Relaxed surfaces of Li2Pb2S3 (C2/m)

Miller indices refer to the conventional cell with roughly a = 13.5 Å, b = 4.2 Å, c = 6.6 Å, beta = 118.2°. A slab's termination, or an adsorbate's site, needn't be the most stable one. Unless it was free, the lattice is the bulk crystal's, which may come from another functional.

A (20-1) slab (6 Li, 6 Pb and 9 S atoms), relaxed in r2SCAN:
21
Lattice="4.1675 0 0 2.0837 6.824 0 0 0 29.471" pbc="T T F"
Li 2.084 5.201 7.346
S 4.167 4.041 7.542
Pb 2.084 1.908 8.141
S 4.167 0.042 9.015
Pb 4.167 5.037 10.021
S 2.084 2.89 10.634
Li 4.167 1.531 10.904
Li 2.084 1.911 12.886
S 4.167 0.566 13.17
Pb 4.167 5.258 13.807
S 2.084 3.425 14.736
Pb 4.167 1.592 15.664
S 4.167 6.284 16.301
Li 2.084 4.939 16.586
Li 4.167 5.318 18.567
S 2.084 3.96 18.837
Pb 4.167 1.813 19.45
S 4.167 6.807 20.456
Pb 2.084 4.942 21.33
S 4.167 2.809 21.929
Li 2.084 1.649 22.125

A (111) slab (8 Li, 8 Pb and 12 S atoms), relaxed in r2SCAN:
28
Lattice="6.9474 0 0 1.7085 7.6288 0 0 0 25.0794" pbc="T T F"
Li 2.158 4.955 7.439
S 8.124 7.136 7.813
Pb 5.325 2.245 8.003
S 4.422 5.086 7.992
Pb 1.988 0.211 8.196
S 0.85 3.165 8.324
Li 6.663 5.376 8.691
Li 7.971 7.408 10.241
Pb 3.971 4.902 10.735
S 5.178 1.985 10.791
S 1.611 0.075 10.9
Pb 0.769 2.963 11.121
S 6.524 5.647 11.165
Li 3.816 0.179 11.785
Li 4.859 2.46 13.295
S 3.86 4.62 13.914
Pb 2.668 7.304 13.958
S 7.065 2.563 14.18
S 3.498 0.653 14.288
Pb 6.413 5.365 14.344
Li 2.413 2.86 14.839
Li 3.721 4.891 16.389
S 2.587 7.102 16.755
Pb 6.688 2.428 16.884
Pb 3.351 0.393 17.076
S 5.963 5.181 17.088
S 2.26 3.131 17.266
Li 1.279 5.313 17.64

A (110) slab (8 Li, 8 Pb and 12 S atoms), relaxed in r2SCAN:
28
Lattice="6.6143 0 0 -3.1075 6.2138 0 0 0 29.3933" pbc="T T F"
Pb 1.712 0.243 7.451
S 0.164 2.292 8.017
Li 4.493 2.695 8.259
S 3.62 4.777 8.761
Li 5.784 0.596 9.506
S 3.339 1.015 9.586
Pb 1.579 3.003 10.278
Pb -1.448 5.041 11.155
S 0.103 0.937 11.792
Li 4.273 1.254 11.965
S 3.53 3.396 12.739
Li 2.681 5.517 13.482
S 0.261 5.873 13.634
Pb 1.769 1.686 14.38
Pb -1.369 3.754 15.014
S 3.645 5.78 15.759
Li 1.225 6.137 15.912
S 3.484 2.044 16.654
Li 2.741 4.186 17.428
S 0.297 4.503 17.601
Pb 1.848 0.399 18.238
Pb -1.18 2.437 19.116
S 3.674 4.425 19.807
Li 1.23 4.844 19.887
S 3.394 0.663 20.632
Li 2.521 2.745 21.134
S 0.235 3.147 21.377
Pb -1.312 5.197 21.942

A (11-2) slab (10 Li, 10 Pb and 15 S atoms), relaxed in r2SCAN:
35
Lattice="6.9474 0 0 -1.4891 9.1339 0 0 0 25.686" pbc="T T F"
S 0.628 5.897 7.329
Pb 0.483 2.999 7.543
Li 0.729 8.228 7.682
S -1.41 9.105 7.797
Li 4.946 0.871 8.246
Pb 5.105 6.239 8.177
S 4.9 3.231 8.323
S 1.863 8.977 9.729
Pb 1.78 5.92 9.956
Li 3.508 2.344 10.101
S 1.244 3.071 10.198
Pb 0.748 0.211 10.471
Li 5.919 3.789 10.477
S -0.821 6.27 10.816
S 4.533 2.882 12.272
Pb 2.957 8.975 12.544
Li 4.74 5.323 12.639
S 2.5 6.112 12.843
Li 0.259 6.901 13.047
Pb 2.042 3.249 13.142
S 1.956 0.208 13.414
S 5.821 5.954 14.87
Pb 5.741 2.879 15.215
Li -0.919 8.435 15.209
S 5.245 0.019 15.488
Li 2.981 0.746 15.585
Pb 3.22 6.304 15.73
S 3.136 3.247 15.957
Li 1.543 2.219 17.44
S 0.1 8.993 17.363
Pb -0.105 5.985 17.509
S 6.41 3.119 17.889
Li 4.271 3.996 18.004
Pb 6.006 0.091 18.143
S 4.372 6.327 18.357
